Relaxed point defects in CdLiGaS3 (Cc)

Each is one defect in a periodic cell, named by the atoms that it adds and removes. Nearby atoms may have rearranged, and its site needn't be the most stable one. Unless it was free, the lattice is the bulk crystal's, which may come from another functional.

P in place of one S atom (Cd12Ga12Li12PS35, charge +1), relaxed in r2SCAN+rVV10:
72
Lattice="11.8376 0 0.014 5.9188 -10.2576 0.007 0.0071 0 -12.6896" pbc="T T T"
Li 13.809 -4.498 -12.644
P 4.426 -7.481 -10.521
S 5.534 -5.603 -10.393
S 9.618 -4.422 -10.423
S 3.91 -1.068 -10.391
S 8.199 -1.039 -10.357
S 8.103 -8.081 -10.303
S 13.753 -4.523 -10.246
S 11.783 -1.332 -10.15
S 11.787 -8.135 -10.126
Ga 9.853 -9.164 -9.538
Li 13.912 -9.072 -9.519
Li 7.862 -5.873 -9.529
Cd 11.636 -5.674 -9.485
Li 2.01 -2.295 -9.465
Ga 9.85 -2.308 -9.535
Cd 5.997 -9.174 -9.428
Ga 3.409 -5.799 -9.333
Cd 6.096 -1.683 -9.347
S 9.812 -9.249 -7.216
S 13.942 -9.087 -7.164
S 7.988 -5.668 -7.178
S 9.75 -2.39 -7.227
S 3.753 -5.796 -7.105
S 2.106 -2.236 -7.123
S 11.694 -5.538 -6.954
S 5.839 -8.944 -6.909
S 5.839 -2.122 -6.934
Ga 15.698 -7.992 -6.35
Ga 9.746 -4.543 -6.384
Ga 3.861 -1.121 -6.352
Cd 11.857 -7.991 -6.281
Li 7.958 -7.912 -6.344
Cd 5.911 -4.601 -6.345
Li 13.729 -4.449 -6.282
Cd 11.826 -1.168 -6.305
Li 7.935 -1.051 -6.261
S 15.667 -7.871 -4.051
S 9.728 -4.437 -4.07
S 8.097 -7.978 -3.977
S 13.9 -4.527 -3.952
S 3.866 -1.037 -4.04
S 8.031 -1.117 -3.899
S 11.78 -8.133 -3.752
S 5.801 -4.719 -3.819
S 11.742 -1.307 -3.779
Cd 5.972 -9.078 -3.254
Ga 3.825 -5.694 -3.303
Ga 9.828 -9.139 -3.209
Li 7.889 -5.763 -3.153
Cd 11.816 -5.656 -3.15
Ga 9.791 -2.293 -3.216
Li 1.986 -2.316 -3.11
Cd 5.946 -2.271 -3.132
Li 13.845 -9.157 -3.033
S 3.751 -5.785 -1.005
S 9.804 -9.267 -0.881
S 9.781 -2.396 -0.893
S 8.011 -5.707 -0.784
S 13.971 -9.073 -0.652
S 5.859 -8.923 -0.723
S 2.103 -2.252 -0.736
S 11.717 -5.51 -0.602
S 5.851 -2.165 -0.565
Ga 15.768 -7.885 -0.108
Cd 5.85 -4.646 -0.148
Ga 9.754 -4.533 -0.062
Li 7.946 -7.963 0.009
Cd 11.825 -7.961 0.008
Ga 3.895 -1.147 -0.048
Li 7.944 -1.099 -0.041
Cd 11.825 -1.097 -0.011

P in place of one S atom (Cd12Ga12Li12PS35, charge +3), loosely relaxed in r2SCAN+rVV10:
72
Lattice="11.8376 0 0.014 5.9188 -10.2576 0.007 0.0071 0 -12.6896" pbc="T T T"
Li 7.909 -1.131 -12.628
Ga 3.873 -1.154 -12.484
P 9.509 -7.933 -10.975
S 15.452 -7.822 -10.444
S 9.796 -4.453 -10.412
S 14.013 -4.512 -10.336
S 8.036 -1.187 -10.271
S 11.57 -7.973 -10.219
S 5.856 -4.892 -10.186
S 3.939 -1.338 -10.193
S 11.74 -1.304 -10.132
Li 13.691 -9.24 -9.509
Ga 3.861 -5.706 -9.535
Li 7.959 -5.701 -9.525
Ga 9.799 -2.337 -9.547
Ga 9.782 -9.542 -9.362
Cd 11.933 -5.468 -9.442
Cd 6.118 -2.513 -9.393
Li 1.92 -2.378 -9.418
Cd 17.039 -9.328 -9.325
S 13.953 -9.112 -7.161
S 3.833 -5.806 -7.229
S 8.03 -5.738 -7.168
S 9.75 -2.416 -7.237
S 9.749 -9.283 -7.137
S 2.042 -2.28 -7.096
S 5.809 -8.947 -6.969
S 11.757 -5.516 -6.931
S 5.846 -2.162 -6.903
Cd 11.905 -7.96 -6.376
Ga 15.685 -7.935 -6.365
Ga 9.767 -4.558 -6.409
Ga 3.859 -1.254 -6.394
Cd 5.933 -4.64 -6.299
Li 13.845 -4.502 -6.277
Cd 11.79 -1.175 -6.275
Li 7.919 -1.094 -6.314
Li 7.84 -7.883 -6.219
S 15.633 -7.84 -4.059
S 9.721 -4.443 -4.095
S 3.813 -1.038 -4.066
S 8.01 -1.148 -3.955
S 13.972 -4.508 -3.927
Ga 9.779 -9.097 -3.756
S 11.717 -8.087 -3.773
S 5.802 -4.7 -3.77
S 11.712 -1.335 -3.755
S 7.918 -7.978 -3.727
Li 13.815 -9.194 -3.188
Ga 3.858 -5.694 -3.211
Cd 11.833 -5.545 -3.217
Ga 9.744 -2.311 -3.213
Cd 5.704 -9.199 -3.073
Li 7.888 -5.609 -3.114
Li 1.959 -2.307 -3.086
Cd 5.934 -2.247 -3.131
Li 7.901 -7.882 -1.169
S 3.796 -5.801 -0.897
S 9.728 -2.393 -0.89
S 14.043 -9.185 -0.82
S 7.966 -5.603 -0.743
S 11.759 -5.425 -0.66
S 2.11 -2.097 -0.738
S 5.78 -2.019 -0.593
S 5.868 -8.914 -0.522
Cd 12.135 -7.821 -0.228
S 9.751 -9.046 -0.099
Ga 15.732 -7.931 -0.07
Ga 9.769 -4.523 -0.052
Cd 5.835 -4.501 -0.021
Li 13.847 -4.385 -0.019
Cd 11.758 -1.147 0.008

P in place of one S atom (Cd12Ga12Li12PS35, charge +2, atomic moments summing to 0.6 μB), relaxed in r2SCAN+rVV10:
72
Lattice="11.8376 0 0.014 5.9188 -10.2576 0.007 0.0071 0 -12.6896" pbc="T T T"
Li 7.944 -1.069 -12.664
Li 7.908 -7.985 -12.621
S 15.716 -8.073 -10.401
P 5.238 -4.373 -10.362
S 9.489 -4.379 -10.438
S 3.131 -4.342 -10.372
S 3.865 -0.942 -10.447
S 8.114 -1.037 -10.295
S 11.713 -8.099 -10.17
S 7.972 -7.987 -10.245
S 11.787 -1.489 -10.176
Cd 5.981 -9.325 -9.482
Ga 9.77 -9.108 -9.544
Li 7.74 -5.775 -9.478
Ga 9.785 -2.275 -9.505
Li 2.096 -2.233 -9.484
Cd 6.002 -1.985 -9.473
Li 13.771 -9.111 -9.416
Ga 4.18 -6.168 -9.343
Cd 11.116 -5.871 -9.335
S 9.789 -9.229 -7.229
S 9.758 -2.381 -7.203
S 13.907 -9.097 -7.082
S 3.897 -5.914 -7.142
S 8.015 -5.658 -7.147
S 2.117 -2.273 -7.149
S 5.833 -9.015 -6.961
S 11.735 -5.497 -6.979
S 5.826 -2.14 -6.965
Ga 3.868 -1.122 -6.403
Ga 15.717 -8.085 -6.299
Cd 11.834 -7.973 -6.254
Li 7.91 -7.932 -6.346
Ga 9.77 -4.515 -6.347
Li 13.864 -4.503 -6.339
Cd 11.858 -1.204 -6.275
Li 7.908 -1.079 -6.319
Cd 5.944 -4.578 -6.246
S 3.838 -1.013 -4.089
S 8.031 -7.986 -3.979
S 15.707 -7.936 -4.006
S 13.96 -4.615 -3.967
S 9.762 -4.471 -4.041
S 8.054 -1.144 -3.966
S 11.765 -1.351 -3.752
S 11.738 -8.105 -3.736
S 5.813 -4.714 -3.727
Cd 5.982 -9.143 -3.159
Ga 9.783 -9.121 -3.235
Ga 3.865 -5.775 -3.244
Li 2.023 -2.378 -3.158
Ga 9.791 -2.31 -3.232
Cd 5.93 -2.201 -3.214
Li 13.807 -9.185 -3.132
Li 7.901 -5.78 -3.15
Cd 11.859 -5.646 -3.081
S 9.739 -9.219 -0.908
S 3.849 -5.875 -0.908
S 9.723 -2.408 -0.907
S 13.916 -9.1 -0.763
S 8.034 -5.755 -0.754
S 2.126 -2.271 -0.774
S 5.85 -2.042 -0.653
S 5.845 -9.002 -0.618
S 11.767 -5.475 -0.505
Cd 5.943 -4.522 -0.341
Ga 15.728 -8.029 -0.082
Ga 9.763 -4.528 -0.072
Ga 3.872 -1.089 -0.087
Cd 11.803 -7.979 -0.048
Li 13.917 -4.492 -0.023
Cd 11.813 -1.211 -0.034

P in place of one S atom (Cd24Ga24Li24PS71, charge -1), relaxed in r2SCAN+rVV10:
144
Lattice="11.8412 6.8384 -6.3308 11.834 -6.8384 6.3588 0.0036 -13.6768 -6.3448" pbc="T T T"
S 11.749 -8.143 -10.148
Ga 9.793 -9.131 -9.553
Li 13.831 -9.177 -9.483
Cd 11.826 -5.69 -9.492
S 9.752 -9.249 -7.259
S 15.672 -12.658 -7.225
S 3.858 -12.647 -7.235
S 8.048 -12.524 -7.221
S 15.677 -5.818 -7.221
S 9.773 -2.406 -7.237
S 19.867 -12.512 -7.109
S 13.936 -9.105 -7.11
S 8.033 -5.681 -7.123
S 13.951 -2.264 -7.122
S 11.732 -12.365 -7
S 5.84 -8.977 -6.956
S 17.656 -8.957 -6.952
S 11.745 -5.557 -6.954
S 11.748 1.303 -6.989
Ga 21.635 -11.376 -6.378
Ga 3.89 -7.977 -6.39
Ga 15.697 -7.968 -6.38
Ga 9.801 -4.553 -6.384
Ga 15.719 -1.13 -6.391
Ga 9.799 2.301 -6.407
Cd 5.99 -11.464 -6.333
Ga 9.767 -11.391 -6.289
Li 13.806 -11.354 -6.3
Cd 17.748 -11.425 -6.325
Li 2.001 -11.343 -6.327
Cd 11.801 -8.041 -6.305
Li 7.932 -7.925 -6.294
Li 19.752 -7.944 -6.287
Cd 5.925 -4.585 -6.343
Cd 17.754 -4.571 -6.33
Li 13.826 -4.506 -6.312
Cd 11.842 -1.159 -6.346
Li 7.921 -1.084 -6.344
Li 13.834 2.337 -6.328
Cd 11.837 5.68 -6.339
S 3.838 -14.694 -4.07
S 3.862 -7.86 -4.062
S 15.674 -7.859 -4.052
S 9.773 -4.426 -4.06
S 15.678 -1.02 -4.059
S 9.768 2.41 -4.093
S 8.013 -14.862 -3.956
S 19.864 -14.834 -3.951
S 15.696 -14.704 -4.048
S 2.084 -11.418 -3.953
P 9.614 -11.352 -4.009
S 21.597 -11.282 -4.049
S 8.035 -1.167 -3.974
S 13.947 2.264 -3.957
S 13.937 -11.442 -3.926
S 19.862 -8.005 -3.918
S 8.05 -7.909 -3.923
S 13.943 -4.565 -3.938
S 11.763 -14.976 -3.761
S 5.803 -11.562 -3.79
S 17.664 -11.568 -3.783
S 11.739 -8.125 -3.774
S 23.583 -8.146 -3.787
S 5.824 -4.703 -3.798
S 17.655 -4.72 -3.78
S 11.752 -1.295 -3.808
S 17.657 2.107 -3.78
Ga 9.774 -9.216 -3.269
Ga 9.808 -15.958 -3.226
Cd 5.908 -15.945 -3.166
Ga 15.7 -12.555 -3.206
Ga 3.856 -12.544 -3.222
Cd 11.703 -12.425 -3.209
Li 2.001 -9.171 -3.165
Li 13.81 -9.19 -3.154
Cd 5.985 -9.082 -3.205
Cd 17.743 -9.104 -3.158
Ga 21.635 -9.14 -3.203
Ga 3.88 -5.714 -3.227
Cd 11.835 -5.688 -3.163
Ga 15.701 -5.712 -3.211
Li 19.753 -5.749 -3.151
Ga 9.806 -2.284 -3.216
Cd 17.755 -2.253 -3.163
Cd 5.924 -2.24 -3.167
Li 7.916 1.087 -3.219
Ga 15.7 1.123 -3.209
Cd 11.828 1.172 -3.162
Li 13.839 -16.007 -3.131
Cd 17.77 -15.934 -3.135
Li 7.819 -12.662 -3.059
Li 19.75 -12.6 -3.135
Li 7.916 -5.703 -3.127
Li 13.83 -2.329 -3.132
S 9.761 -16.074 -0.891
S 15.691 -12.668 -0.874
S 9.747 -9.226 -0.884
S 3.844 -5.82 -0.899
S 15.672 -5.817 -0.883
S 9.773 -2.38 -0.889
S 21.599 -2.39 -0.882
S 13.951 -15.941 -0.758
S 13.942 -9.095 -0.771
S 8.026 -5.663 -0.76
S 19.862 -5.674 -0.774
S 2.109 -2.256 -0.789
S 13.933 -2.251 -0.759
S 8.021 -12.538 -0.703
S 11.744 -19.209 -0.628
S 11.754 -12.366 -0.61
S 5.825 -8.953 -0.642
S 17.658 -8.953 -0.613
S 11.744 -5.528 -0.614
S 5.824 -2.109 -0.624
S 17.658 -2.109 -0.622
Ga 9.803 -11.363 -0.056
Ga 3.871 -1.116 -0.052
Cd 11.837 -14.817 -0.013
Li 13.837 -11.343 0.022
Cd 11.81 -8.007 -0.012
Ga 15.704 -7.963 -0.037
Li 7.913 -7.916 0.018
Cd 5.912 -4.572 0.008
Cd 17.749 -4.575 0.001
Ga 9.798 -4.524 -0.043
Li 13.828 -4.493 0.034
Cd 11.836 -1.111 0.049
Ga 15.702 -1.127 -0.029
Li 19.747 -1.079 0.028
Li 7.917 -1.05 0.006
S 9.762 -11.264 2.288
S 15.681 -7.851 2.292
S 9.761 -4.435 2.284
S 13.952 -11.411 2.4
S 8.024 -7.988 2.396
S 13.947 -4.569 2.408
S 11.746 -8.131 2.546
S 17.654 -4.715 2.542
Ga 9.795 -9.126 3.121
Ga 15.71 -5.707 3.141
Cd 11.831 -12.513 3.152
Li 13.829 -9.17 3.197
Li 7.912 -5.748 3.194
Cd 11.832 -5.667 3.171

P in place of one S atom (Cd24Ga24Li24PS71, atomic moments summing to 0.5 μB), relaxed in r2SCAN+rVV10:
144
Lattice="11.8412 6.8384 -6.3308 11.834 -6.8384 6.3588 0.0036 -13.6768 -6.3448" pbc="T T T"
S 11.754 -8.139 -10.15
Ga 9.792 -9.121 -9.584
Li 13.837 -9.174 -9.483
Cd 11.841 -5.679 -9.511
S 9.75 -9.237 -7.274
S 3.833 -12.666 -7.244
S 15.676 -12.655 -7.223
S 8.006 -12.534 -7.165
S 15.692 -5.821 -7.229
S 9.761 -2.404 -7.23
S 19.863 -12.518 -7.109
S 13.947 -9.109 -7.109
S 8.033 -5.686 -7.129
S 13.952 -2.267 -7.112
S 11.73 -12.381 -7.004
S 5.829 -8.959 -6.974
S 17.667 -8.953 -6.964
S 11.747 -5.548 -6.968
S 11.745 1.299 -6.973
Cd 5.913 -11.429 -6.361
Ga 9.76 -11.389 -6.414
Ga 21.626 -11.388 -6.369
Ga 3.877 -7.967 -6.393
Ga 15.71 -7.969 -6.383
Ga 9.796 -4.552 -6.392
Ga 15.712 -1.128 -6.379
Ga 9.794 2.295 -6.399
Li 13.808 -11.357 -6.306
Cd 17.754 -11.421 -6.333
Li 1.994 -11.346 -6.327
Cd 11.82 -8.021 -6.338
Li 7.921 -7.925 -6.314
Li 19.756 -7.915 -6.308
Cd 5.928 -4.586 -6.343
Cd 17.759 -4.578 -6.326
Li 13.835 -4.511 -6.32
Cd 11.839 -1.168 -6.345
Li 7.916 -1.084 -6.329
Li 13.832 2.329 -6.318
Cd 11.842 5.676 -6.344
S 3.851 -14.695 -4.068
S 15.688 -14.703 -4.056
P 9.916 -11.257 -4.08
S 3.835 -7.858 -4.066
S 15.673 -7.865 -4.056
S 9.766 -4.438 -4.066
S 15.68 -1.022 -4.054
S 9.761 2.407 -4.08
S 8.04 -14.872 -3.965
S 19.86 -14.825 -3.961
S 2.118 -11.419 -3.956
S 21.598 -11.279 -4.045
S 8.028 -1.167 -3.958
S 13.906 -11.457 -3.923
S 8.003 -7.952 -3.933
S 19.864 -8.001 -3.936
S 13.949 -4.579 -3.947
S 13.95 2.265 -3.948
S 11.775 -15.066 -3.796
S 5.847 -11.557 -3.807
S 17.648 -11.558 -3.791
S 23.583 -8.154 -3.756
S 11.723 -8.145 -3.788
S 5.823 -4.722 -3.8
S 17.666 -4.733 -3.787
S 11.747 -1.306 -3.804
S 17.661 2.103 -3.783
Cd 5.909 -15.952 -3.174
Ga 9.807 -16.008 -3.212
Cd 17.765 -15.935 -3.161
Ga 3.887 -12.551 -3.224
Ga 15.7 -12.559 -3.207
Li 1.998 -9.182 -3.15
Cd 5.913 -9.083 -3.17
Ga 9.746 -9.119 -3.183
Cd 17.749 -9.094 -3.162
Ga 21.625 -9.139 -3.195
Ga 3.874 -5.715 -3.218
Cd 11.836 -5.68 -3.171
Ga 15.709 -5.72 -3.212
Cd 5.919 -2.26 -3.172
Ga 9.796 -2.296 -3.22
Cd 17.747 -2.268 -3.161
Li 7.913 1.081 -3.187
Ga 15.704 1.121 -3.205
Cd 11.832 1.163 -3.19
Li 13.868 -16.046 -3.134
Li 7.843 -12.707 -3.09
Cd 11.825 -12.628 -3.095
Li 19.741 -12.592 -3.142
Li 13.81 -9.194 -3.148
Li 19.753 -5.76 -3.137
Li 7.911 -5.727 -3.139
Li 13.832 -2.338 -3.145
S 9.758 -16.08 -0.884
S 15.683 -12.66 -0.878
S 3.842 -5.822 -0.891
S 15.679 -5.822 -0.886
S 9.763 -2.402 -0.891
S 21.599 -2.396 -0.874
S 13.947 -15.945 -0.765
S 8.047 -12.5 -0.765
S 9.758 -9.208 -0.844
S 13.949 -9.102 -0.773
S 8.024 -5.684 -0.772
S 19.864 -5.682 -0.768
S 2.108 -2.269 -0.783
S 13.948 -2.261 -0.775
S 11.738 -19.211 -0.62
S 11.762 -12.393 -0.559
S 5.822 -8.957 -0.624
S 17.666 -8.959 -0.619
S 11.745 -5.533 -0.627
S 5.821 -2.126 -0.629
S 17.658 -2.12 -0.622
Ga 3.871 -1.133 -0.052
Cd 11.837 -14.867 0.037
Ga 9.817 -11.359 -0.03
Li 13.847 -11.338 0.041
Cd 11.851 -7.991 0.022
Ga 15.715 -7.969 -0.041
Li 7.9 -7.915 0.041
Cd 5.917 -4.588 0.005
Cd 17.754 -4.584 0.009
Ga 9.79 -4.548 -0.047
Li 13.833 -4.501 0.023
Cd 11.84 -1.151 0.004
Li 7.909 -1.087 0.003
Ga 15.709 -1.127 -0.039
Li 19.743 -1.084 0.019
S 9.757 -11.276 2.294
S 15.683 -7.865 2.287
S 9.746 -4.467 2.282
S 13.945 -11.414 2.412
S 8.017 -8.003 2.408
S 13.941 -4.596 2.394
S 11.745 -8.145 2.566
S 17.657 -4.724 2.551
Ga 9.788 -9.133 3.133
Ga 15.708 -5.723 3.13
Cd 11.832 -12.518 3.172
Li 13.834 -9.175 3.207
Li 7.901 -5.767 3.2
Cd 11.829 -5.677 3.184
